Relaxed point defects in Lu3Fe5O12 (Ia-3d)

Each is one defect in a periodic cell, named by the atoms that it adds and removes. Nearby atoms may have rearranged, and its site needn't be the most stable one. Unless it was free, the lattice is the bulk crystal's, which may come from another functional.

One interstitial O atom (Fe20Lu12O49, net moment 20 μB), relaxed in r2SCAN+U with the lattice free:
81
Lattice="6.1293 6.1984 -6.1522 6.1452 6.1624 6.132 6.1595 -6.1925 -6.1161" pbc="T T T"
O 11.961 0.717 -10.398
Fe 10.724 -0.004 -9.201
O 13.513 2.351 -8.872
O 9.51 1.211 -8.463
Fe 12.308 3.057 -7.635
O 8.469 3.41 -7.341
O 7.994 -0.34 -6.82
O 6.867 -4.313 -6.448
O 11.547 1.857 -6.419
O 13.018 4.228 -6.373
Fe 9.203 -1.559 -6.088
Fe 6.126 -0.012 -6.099
Fe 12.298 0.027 -6.076
Lu 9.204 1.527 -6.119
Fe 9.17 4.629 -6.11
Lu 15.337 4.616 -6.119
Fe 12.283 6.139 -6.112
O 6.877 1.859 -5.837
O 10.426 -0.335 -5.373
O 7.983 5.902 -5.428
O 14.127 6.489 -5.395
O 8.529 -2.83 -4.898
O 14.593 2.745 -4.881
O 9.894 3.396 -4.903
Fe 6.326 3.199 -4.686
Lu 6.161 -3.137 -4.58
Lu 12.245 3.079 -4.58
O 6.47 -0.843 -4.301
O 11.947 5.438 -4.258
O 12.618 0.732 -4.237
O 8.874 1.208 -3.76
O 15.6 4.979 -3.776
O 9.547 7.388 -3.788
O 4.769 2.93 -3.639
O 7.387 3.937 -3.362
O 13.481 8.506 -3.398
Fe 7.721 -0.119 -3.112
Lu 7.682 6.226 -3.067
Lu 13.794 6.187 -3.058
Fe 15.333 9.22 -3.069
Fe 9.229 9.25 -3.069
Lu 4.642 -0.213 -2.979
Lu 10.768 -0.016 -3.034
O 5.539 1.826 -3.044
Fe 9.188 3.072 -3.031
Fe 15.193 3.111 -3.011
Fe 10.737 6.157 -3.037
O 4.938 -2.472 -2.713
O 11.03 2.331 -2.72
O 13.417 3.818 -2.71
O 8.976 -1.287 -2.351
O 2.827 1.233 -2.387
O 9.531 4.95 -2.299
O 6.555 0.23 -1.774
O 5.798 5.522 -1.834
O 11.957 6.888 -1.829
Lu 12.265 9.245 -1.563
Fe 12.223 3.06 -1.495
Lu 6.118 3.311 -1.51
O 8.422 2.763 -1.192
O 3.756 3.432 -1.219
O 9.924 8.938 -1.179
O 4.259 -0.359 -0.672
O 10.414 0.293 -0.688
O 8.005 6.508 -0.686
O 11.522 4.282 -0.292
Fe 12.3 -0.012 0.001
Lu 3.115 1.534 -0.021
Fe 9.175 1.519 -0.003
Lu 9.216 4.626 0.029
Fe 9.224 7.72 0.06
O 5.457 1.871 0.232
O 11.625 10.513 0.246
O 6.851 4.347 0.368
O 10.427 6.481 0.782
O 9.916 2.728 1.216
Fe 6.156 3.041 1.518
O 8.89 4.895 2.386
O 4.958 3.751 2.754
Fe 7.71 6.185 3.059
O 6.467 5.48 4.254
